Relaxed structures: amorphous Sb41Ge24Te35

A learned potential made each cell by melting and quenching, and DFT then relaxed it at 0 K.

A cell of the glass, with its volume free (Ge23Sb40Te34), relaxed in r2SCAN+rVV10:
97
Lattice="14.5357 0 0 0 14.5357 0 0 0 14.5357" pbc="T T T"
Sb 11.251 13.038 0.234
Te 9.151 1.053 0.311
Sb 12.85 10.571 0.516
Te 11.312 5.044 0.552
Te 1.066 2.952 0.709
Sb 2.457 10.621 0.722
Sb 8.763 3.854 0.754
Te 0.406 7.14 1.063
Sb 3.015 13.498 1.126
Te 6.111 6.048 1.896
Sb 8.274 8.059 1.931
Ge 3.573 7.137 1.979
Sb 8.481 12.13 2.035
Sb 7.102 0.195 2.147
Sb 14.218 0.501 2.234
Sb 6.317 10.244 2.158
Ge 0.012 4.825 2.519
Te 11.2 9.689 2.626
Te 0.4 11.284 2.592
Sb 3.448 2.495 2.683
Sb 11.659 1.899 2.879
Ge 10.608 6.34 2.892
Sb 11.898 13.494 3.043
Te 9.139 4.179 3.562
Te 2.56 5.069 3.701
Te 4.296 13.154 3.715
Ge 14 8.796 3.763
Sb 4.041 9.063 3.951
Te 5.899 3.087 4.3
Te 8.425 0.475 4.785
Sb 1.578 1.727 4.751
Te 12.645 6.156 4.816
Te 8.271 8.132 4.844
Sb 9.337 12.295 4.807
Sb 1.833 13.428 5.214
Ge 5.72 7.475 5.407
Sb 12.759 2.692 5.488
Te 1.737 8.111 5.495
Te 12.818 10.282 5.801
Ge 5.915 0.839 5.947
Sb 7.012 10.995 5.983
Sb 4.94 4.968 6.193
Te 12.962 14.457 6.161
Ge 11.438 7.881 6.576
Sb 3.279 2.155 7.052
Te 9.22 5.176 7.104
Ge 10.798 3.077 7.388
Sb 2.434 10.072 7.464
Te 5.934 13.051 7.685
Te 5.738 8.417 7.921
Ge 6.941 1.938 8.005
Te 1.49 4.17 7.971
Ge 6.85 4.4 7.987
Sb 2.562 14.046 8.026
Sb 14.329 11.011 8.101
Te 9.376 1.016 8.163
Te 10.718 12.245 8.224
Ge 8.496 10.89 8.264
Te 13.263 6.966 8.516
Sb 3.151 7.522 8.713
Sb 14.297 14.516 8.657
Ge 14.407 2.56 9.174
Te 9.46 8.559 9.279
Ge 12.133 3.379 9.467
Ge 13.507 9.229 9.869
Sb 6.684 11.649 10.083
Te 5.974 0.969 10.228
Te 5.755 5.421 10.197
Ge 12.1 5.598 10.59
Sb 9.397 5.596 10.673
Ge 11.283 9.871 10.812
Sb 4.25 3.098 10.881
Ge 11.062 12.379 10.871
Sb 11.187 1.486 11.091
Ge 2.913 8.57 11.181
Te 3.002 11.206 11.186
Sb 7.434 8.676 11.4
Ge 0.494 2.523 11.56
Te 1.619 4.984 11.647
Sb 8.519 13.139 11.686
Ge 0.448 8.707 11.819
Te 2.148 0.456 11.939
Te 9.007 3.082 11.916
Sb 14.348 13.302 12.144
Sb 13.46 6.666 12.879
Ge 0.985 10.948 12.963
Sb 12.919 2.487 13.218
Sb 9.014 7.003 13.201
Te 4.459 7.678 13.206
Sb 11.372 8.673 13.193
Sb 8.416 10.742 13.254
Te 4.867 3.17 13.704
Ge 6.43 5.447 13.733
Sb 5.551 10.837 13.961
Te 5.376 13.705 14.087
Ge 13.368 0.069 14.254
Sb 2.564 5.288 14.342

A cell of the glass, with its volume free (Ge24Sb40Te34), relaxed in r2SCAN+rVV10:
98
Lattice="14.5615 0 0 0 14.5615 0 0 0 14.5615" pbc="T T T"
Ge 0.989 6.828 0.083
Ge 1.898 3.016 0.285
Sb 5.763 3.063 0.725
Ge 13.694 10.316 0.983
Ge 2.527 8.542 1.089
Te 6.43 12.565 1.115
Sb 7.99 1.267 1.169
Sb 11.381 6.57 1.264
Ge 7.564 8.133 1.371
Ge 0.761 4.839 1.531
Sb 14.165 13.877 1.469
Te 11.201 14.289 1.542
Sb 3.597 1.399 1.594
Te 2.496 12.546 2.08
Sb 4.595 7.186 2.153
Sb 9.403 11.754 2.243
Sb 12.775 4.139 2.292
Te 8.727 5.853 2.473
Ge 11.861 10.587 2.659
Sb 1.161 10.127 2.781
Ge 2.532 5.591 3.069
Sb 5.4 10.872 3.158
Ge 6.044 4.417 3.403
Te 12.094 8.101 3.568
Te 7.899 9.586 3.708
Te 14.387 1.27 3.78
Sb 10.197 2.942 3.875
Sb 7.475 2.076 4.013
Sb 11.637 0.391 4.284
Te 3.546 3.524 4.31
Te 13.317 11.965 4.408
Te 1.182 7.274 4.612
Te 8.76 13.233 4.839
Ge 2.015 13.377 4.766
Sb 13.198 4.851 5.145
Sb 9.265 6.816 5.123
Ge 6.179 12.35 5.317
Te 4.602 14.492 5.278
Sb 4.72 7.93 5.836
Ge 10.626 4.585 5.919
Te 6.673 5.676 5.898
Te 2.714 10.925 5.999
Sb 10.909 11.143 6.175
Sb 13.727 2.369 6.636
Sb 2.634 6.079 6.813
Ge 0.446 9.761 7.083
Sb 7.561 2.49 7.373
Sb 11.14 1.116 7.479
Te 12.304 8.576 7.469
Te 1.202 0.024 7.568
Te 8.523 10.163 7.642
Sb 4.671 2.472 7.927
Ge 6.248 11.644 7.857
Ge 11.638 13.006 7.974
Sb 3.562 12.868 8.084
Te 5.067 9.214 8.327
Sb 9.969 7.269 8.452
Sb 7.848 14.43 8.609
Sb 11.014 4.57 8.652
Te 14.198 4.594 8.733
Te 1.736 8.018 8.68
Ge 13.915 13.185 8.82
Sb 6.836 6.376 9.08
Ge 0.32 11.029 9.286
Te 4.381 4.923 9.469
Te 5.3 0.466 9.846
Sb 8.294 4.003 9.758
Ge 11.726 1.788 9.997
Ge 11.092 11.831 10.129
Sb 13.744 7.228 10.216
Ge 9.065 10.47 10.239
Te 2.584 11.644 10.445
Te 1.903 1.871 10.507
Sb 9.404 0.731 10.948
Ge 13.396 3.387 11.132
Sb 13.093 10.2 11.124
Sb 13.309 14.447 11.104
Sb 9.971 8.081 11.251
Te 7.012 11.849 11.332
Sb 7.088 7.825 11.604
Sb 3.782 7.795 11.939
Te 11.86 5.455 12.018
Sb 1.34 6.205 12.078
Ge 7.939 2.69 12.226
Sb 10.95 13.283 12.343
Ge 1.498 14.406 12.321
Sb 2.988 3.665 12.437
Ge 5.356 2.21 12.725
Te 7.345 5.753 13.499
Te 3.184 10.005 13.597
Te 13.977 12.003 13.572
Te 4.078 14.538 13.613
Sb 6.69 10.33 13.809
Te 14.475 1.48 14.015
Sb 4.576 5.911 14.115
Te 13.352 8.152 14.094
Te 9.76 2.974 14.271
Te 9.474 9.655 14.462

A cell of the glass, with its volume free (Ge24Sb42Te36), relaxed in r2SCAN+rVV10:
102
Lattice="14.8917 0 0 0 14.8917 0 0 0 14.8917" pbc="T T T"
Sb 1.423 11.861 0.172
Te 8.669 12.679 0.229
Te 5.647 4.816 0.327
Sb 12.336 9.965 0.541
Ge 1.228 5.582 0.633
Ge 11.309 12.886 1.039
Sb 13.143 1.733 1.123
Te 13.535 6.009 1.051
Sb 4.804 12.568 1.199
Sb 9.957 7.127 1.322
Te 2.567 7.642 1.562
Te 7.653 8.697 1.636
Sb 9.23 4.35 1.844
Te 1.708 3.309 1.891
Te 14.61 13.587 1.911
Te 6.483 1.307 2.008
Ge 7.132 13.679 2.065
Te 10.806 0.51 2.256
Sb 4.954 6.324 2.679
Sb 14.28 9.331 2.961
Sb 13.597 3.634 3.309
Te 10.222 10.642 3.485
Te 3.906 11.108 3.458
Sb 4.015 3.774 3.659
Ge 10.403 8.046 3.781
Te 3.345 0.288 4.071
Te 7.179 4.556 4.094
Te 10.866 4.146 4.158
Ge 0.812 14.285 4.156
Sb 12.873 7.392 4.567
Sb 1.894 8.488 4.642
Sb 12.943 11.342 4.587
Sb 7.52 13.123 4.68
Ge 11.386 0.965 4.915
Sb 7.952 1.083 4.981
Ge 4.807 13.106 4.953
Te 14.077 1.38 5.115
Sb 0.957 5.862 5.565
Ge 8.768 8.129 5.639
Sb 4.95 7.554 5.689
Sb 6.737 9.848 5.69
Te 0.451 12.51 6.031
Te 11.035 13.443 6.161
Sb 3.414 4.624 6.399
Ge 12.748 9.311 6.417
Sb 7.312 6.027 6.531
Sb 5.719 1.827 6.693
Te 2.119 2.185 7.2
Ge 10.455 8.934 7.228
Te 2.146 9.841 7.195
Te 12.708 4.95 7.322
Sb 9.524 0.901 7.478
Te 4.199 12.668 7.465
Ge 13.238 13.727 7.749
Ge 4.173 8.434 8.094
Sb 0.231 6.26 8.311
Sb 10.476 6.459 8.364
Ge 5.695 14.656 8.419
Te 7.508 3.003 8.533
Sb 8.111 13.528 8.518
Sb 6.22 10.102 8.685
Sb 14.141 8.99 8.753
Te 1.059 13.749 9.501
Sb 1.201 3.297 9.617
Te 12.611 11.834 9.595
Sb 10.254 10.17 9.672
Sb 11.608 3.544 9.81
Te 3.146 6.931 9.944
Te 12.481 0.875 9.957
Te 7.553 7.946 10.047
Ge 11.884 8.011 9.997
Ge 0.143 1.021 10.632
Ge 4.707 0.211 10.674
Ge 4.047 11.123 10.839
Sb 3.698 2.688 10.863
Sb 5.518 4.976 10.866
Te 9.06 14.157 11.082
Sb 9.122 2.112 11.212
Ge 2.986 13.405 11.22
Te 6.348 11.905 12.114
Sb 13.09 4.398 12.188
Ge 11.844 6.805 12.191
Te 0.312 8.023 12.457
Ge 8.418 8.586 12.593
Te 6.903 3.035 12.743
Sb 6.3 0.015 12.84
Te 9.372 6.135 12.79
Sb 1.664 5.447 12.854
Te 10.373 10.316 12.974
Te 3.07 9.99 13.15
Sb 4.484 6.513 13.216
Sb 0.331 1.01 13.317
Sb 13.975 11.333 13.41
Sb 2.753 2.694 13.546
Te 12.476 13.728 13.536
Ge 2.132 13.936 13.501
Te 10.088 1.312 13.758
Ge 13.123 7.826 14.015
Ge 6.501 8.447 14.208
Ge 5.367 10.665 14.228
Sb 11.444 3.629 14.577
Sb 4.097 0.399 14.805

A cell of the glass, with its volume free (Ge24Sb40Te34), relaxed in r2SCAN+rVV10:
98
Lattice="14.596 0 0 0 14.596 0 0 0 14.596" pbc="T T T"
Te 13.55 6.578 0.088
Te 5.751 2.411 0.226
Ge 12.506 10.584 0.225
Ge 2.02 11.79 0.302
Sb 2.047 4.301 0.416
Ge 5.22 6.368 0.353
Sb 12.012 0.625 0.839
Sb 10.886 6.985 0.897
Sb 8.022 9.453 1.22
Sb 14.092 8.943 1.642
Sb 7.573 6.614 1.716
Sb 2.616 1.74 1.831
Sb 14.093 4.028 1.81
Sb 4.999 11.989 1.832
Te 11.337 12.143 1.959
Sb 9.601 1.505 2.269
Ge 2.048 7.209 2.254
Te 7.21 13.739 2.357
Te 4.016 5.407 2.591
Te 0.991 12.425 2.763
Te 10.83 3.888 3.238
Te 5.906 9.639 3.154
Sb 0.137 1.486 3.32
Sb 10.024 10.048 3.315
Te 6.845 3.359 3.556
Sb 12.321 8.253 3.837
Te 0.241 5.832 3.944
Ge 3.368 12.59 3.919
Te 2.452 8.815 4.529
Te 3.713 0.503 4.633
Ge 8.841 4.421 4.897
Sb 14.219 10.27 5.022
Ge 7.614 13.556 4.995
Te 8.855 7.012 5.107
Sb 0.979 3.403 5.309
Sb 4.703 3.685 5.387
Sb 8.281 10.961 5.533
Te 12.197 12.406 5.498
Te 9.628 0.488 5.776
Sb 5.335 6.446 5.865
Ge 5.745 0.102 6.259
Sb 3.582 11.265 6.327
Sb 12.919 3.142 6.522
Ge 8.524 2.72 6.687
Sb 2.586 6.987 6.776
Sb 14.203 14.104 6.867
Te 12.461 5.912 6.999
Ge 6.166 2.346 7.346
Sb 6.131 9.442 7.48
Sb 10.195 11.953 7.521
Ge 1.288 11.991 7.619
Te 14.469 9.746 7.8
Te 4.435 13.39 8.079
Te 1.74 1.501 8.245
Te 6.437 5.467 8.264
Sb 8.435 7.574 8.309
Te 10.873 9.416 8.55
Sb 3.483 8.963 8.717
Te 10.049 3.009 8.762
Ge 14.228 3.021 8.844
Ge 10.488 5.621 8.836
Te 7.315 11.412 9.175
Te 12.638 13.868 9.222
Sb 3.315 4.79 9.265
Ge 6.243 1.882 9.937
Ge 0.705 4.993 9.92
Sb 13.642 7.129 9.87
Ge 1.732 12.397 10.111
Ge 2.071 0.233 10.536
Ge 13.002 1.577 10.469
Te 8.213 0.085 10.554
Sb 4.445 7.054 10.636
Ge 9.263 10.373 10.884
Sb 13.989 11.446 11.034
Ge 5.704 12.66 11.141
Te 11.714 5.533 11.237
Te 8.091 7.989 11.165
Ge 4.239 1.205 11.309
Te 7.134 4.031 11.297
Ge 3.349 3.48 11.625
Te 3.481 11.174 11.646
Sb 10.655 1.875 11.811
Te 0.145 8.794 12.119
Sb 0.227 0.969 12.356
Sb 0.774 3.761 12.405
Sb 2.348 7.043 12.645
Te 7.218 11.413 13.023
Ge 5.154 4.428 13.087
Sb 11.003 13.869 13.077
Ge 5.129 0.126 13.369
Sb 8.11 14.077 13.482
Te 10.674 9.145 13.563
Sb 14.108 12.463 13.723
Sb 8.887 5.584 13.925
Te 12.193 3.098 14.015
Sb 8.633 2.639 14.334
Sb 2.582 14.437 14.319
Te 3.86 8.643 14.428

A cell of the glass, with its volume free (Ge24Sb42Te36), relaxed in r2SCAN+rVV10:
102
Lattice="14.7737 0 0 0 14.7737 0 0 0 14.7737" pbc="T T T"
Ge 3.935 10.928 0.405
Sb 5.171 0.073 0.51
Sb 1.315 11.387 0.519
Te 7.94 11.335 0.996
Te 1.808 3.441 1.087
Sb 4.739 8.427 1.084
Te 9.974 0.018 1.299
Te 11.714 10.126 1.391
Sb 0.317 14.076 1.361
Te 5.561 4.921 1.589
Sb 13.29 6.149 1.708
Ge 0.957 9.155 2.006
Sb 8.529 2.339 2.114
Te 8.949 7.09 2.449
Te 13.013 1.939 2.485
Te 4.309 12.468 2.577
Ge 6.679 0.437 2.683
Ge 13.393 8.644 2.745
Ge 8.294 13.323 2.651
Ge 2.855 7.753 2.899
Sb 4 2.802 2.976
Sb 0.95 5.417 3.136
Te 13.473 12.675 3.375
Sb 9.991 9.557 3.547
Sb 5.961 10.273 3.517
Te 11.749 5.362 4.118
Sb 11.346 0.378 4.209
Ge 13.89 3.691 4.182
Te 1.786 0.976 4.321
Sb 7.014 7.4 4.432
Te 9.49 2.454 4.778
Ge 3.836 9.142 4.751
Sb 3.782 5.147 4.855
Te 9.357 12.633 5.023
Te 6.606 4.675 5.082
Te 1.957 10.942 5.092
Te 5.86 0.997 5.155
Sb 12.339 8.083 5.22
Ge 7.42 10.856 5.669
Sb 3.885 13.7 5.699
Sb 14.769 13.725 5.691
Sb 0.295 6.957 5.76
Ge 14.098 2.872 6.48
Te 8.579 8.437 6.588
Ge 1.705 2.107 6.736
Sb 12.669 0.637 6.792
Te 13.388 10.819 6.846
Te 9.401 5.43 7.124
Te 4.097 7.957 7.084
Ge 3.368 3.886 7.172
Sb 1.218 9.295 7.312
Te 5.829 12.141 7.364
Sb 7.858 14.293 7.694
Sb 14.06 5.203 7.82
Ge 2.717 0.192 7.953
Sb 5.751 3.059 8.097
Te 9.585 1.998 8.621
Sb 11.471 6.255 8.746
Sb 10.003 12.474 8.88
Sb 2.321 5.598 8.988
Sb 6.302 5.826 9.04
Sb 12.312 9.765 9.254
Te 0.792 13.667 9.259
Te 3.08 10.941 9.383
Sb 14.034 1.264 9.934
Sb 4.136 1.429 9.886
Te 6.983 9.687 9.938
Sb 11.159 0.063 10.091
Te 14.588 8.089 10.091
Sb 11.969 3.812 10.255
Te 6.385 14.441 10.267
Te 1.367 3.444 10.81
Ge 4.347 5.702 10.825
Ge 7.808 1.981 10.919
Te 8.385 5.256 10.894
Sb 12.622 11.9 11.081
Ge 1.902 9.415 11.151
Sb 8.332 11.904 11.167
Sb 9.548 8.102 11.376
Sb 3.173 12.936 11.605
Ge 3.763 7.88 11.863
Sb 13.886 5.24 11.973
Ge 5.704 9.412 12.255
Sb 4.11 3.442 12.391
Sb 9.613 0.685 12.512
Sb 0.784 11.479 12.466
Ge 10.749 3.124 12.594
Ge 14.414 0.907 12.657
Te 10.56 10.756 12.656
Ge 5.069 11.679 13.12
Te 11.468 6.897 13.298
Sb 7.208 5.552 13.498
Te 2.099 0.651 13.571
Te 6.529 2.143 13.705
Sb 7.776 8.425 13.725
Te 13.228 3.114 13.812
Ge 6.988 13.152 13.913
Ge 3.078 7.281 14.132
Te 13.099 13.853 14.113
Sb 9.884 4.845 14.516
Te 0.538 7.781 14.481
Ge 3.614 4.918 14.596

A cell of the glass, with its volume free (Ge24Sb40Te34), relaxed in r2SCAN+rVV10:
98
Lattice="14.5207 0 0 0 14.5207 0 0 0 14.5207" pbc="T T T"
Sb 7.31 13.144 0.281
Sb 4.144 2.128 0.53
Sb 4.777 11.393 0.513
Ge 13.266 8.002 0.559
Sb 8.637 10.505 0.585
Sb 7.005 6.7 0.742
Te 2.659 9.062 0.668
Te 13.945 0.684 0.832
Sb 10.662 8.108 1.486
Te 6.662 1.769 1.794
Sb 0.468 6.318 1.828
Sb 11.229 13.809 1.937
Ge 12.842 4.736 2.118
Sb 6.477 9.168 2.118
Sb 0.989 13.187 2.225
Ge 3.199 0.218 2.297
Ge 8.727 4.321 2.415
Te 4.439 5.518 2.603
Te 8.72 12.342 2.808
Ge 10.769 5.804 2.944
Te 13.146 10.737 3.168
Te 4.51 12.644 3.232
Te 9.94 2.125 3.482
Te 13.536 2.737 3.724
Ge 5.397 3.19 3.707
Sb 1.638 3.849 3.65
Sb 2.311 9.524 3.805
Sb 10.542 9.573 3.997
Sb 0.102 7.713 4.295
Sb 3.284 1.627 4.602
Te 7.659 8.454 4.667
Sb 3.935 7.23 4.864
Sb 0.238 14.034 4.882
Te 6.467 0.16 5.24
Te 7.23 4.34 5.204
Sb 11.592 7.076 5.202
Ge 6.713 11.046 5.416
Te 10.777 13.44 5.731
Ge 8.589 2.067 5.815
Sb 13.203 11.718 5.842
Sb 1.568 5.702 5.894
Sb 2.607 12.94 6.13
Te 12.993 4.476 6.608
Te 1.7 10.303 6.602
Ge 8.726 12.066 6.735
Te 9.483 6.375 7.007
Ge 10.674 3.037 7.314
Te 3.34 3.136 7.436
Ge 5.998 0.529 7.8
Sb 14.465 1.558 7.761
Te 13.178 8.607 7.836
Te 5.599 10.398 7.842
Te 5.465 6.541 7.905
Te 9.821 10.063 8.113
Sb 11.747 0.746 8.528
Sb 1.494 13.757 8.699
Ge 3.629 0.808 8.784
Te 7.205 2.621 8.838
Te 8.237 13.752 8.787
Ge 5.174 4.178 8.963
Sb 13.635 5.786 9.059
Sb 11.011 6.935 9.367
Sb 3.335 7.811 9.446
Ge 7.541 9.452 9.367
Te 13.087 12.4 9.425
Te 10.018 4.143 9.743
Ge 14.067 3.093 9.981
Ge 13.637 9.925 10.115
Sb 2 5.361 10.21
Ge 6.06 12.896 10.237
Ge 10.569 11.773 10.29
Sb 7.348 6.972 10.552
Sb 3.116 11.562 11.034
Ge 3.261 1.662 11.078
Sb 11.732 2.299 11.075
Ge 4.069 3.96 11.12
Ge 5.039 7.892 11.531
Te 7.498 10.991 11.549
Sb 1.288 9.338 11.633
Ge 0.869 1.943 11.731
Te 11.582 9.603 11.716
Te 6.733 0.272 12.161
Sb 11.195 14.026 12.339
Ge 5.06 10.2 12.442
Sb 14.251 14.175 12.699
Sb 1.323 6.222 12.882
Ge 4.256 0.471 12.954
Te 5.802 4.143 13.019
Te 12.724 6.353 12.956
Te 8.694 7.543 13.071
Sb 2.659 12.947 13.555
Te 1.331 3.533 13.844
Sb 4.436 6.571 13.779
Sb 12.557 3.706 14.159
Sb 0.241 10.231 14.217
Te 9.734 3.656 14.252
Te 11.613 11.958 14.328
Sb 9.582 0.667 14.463
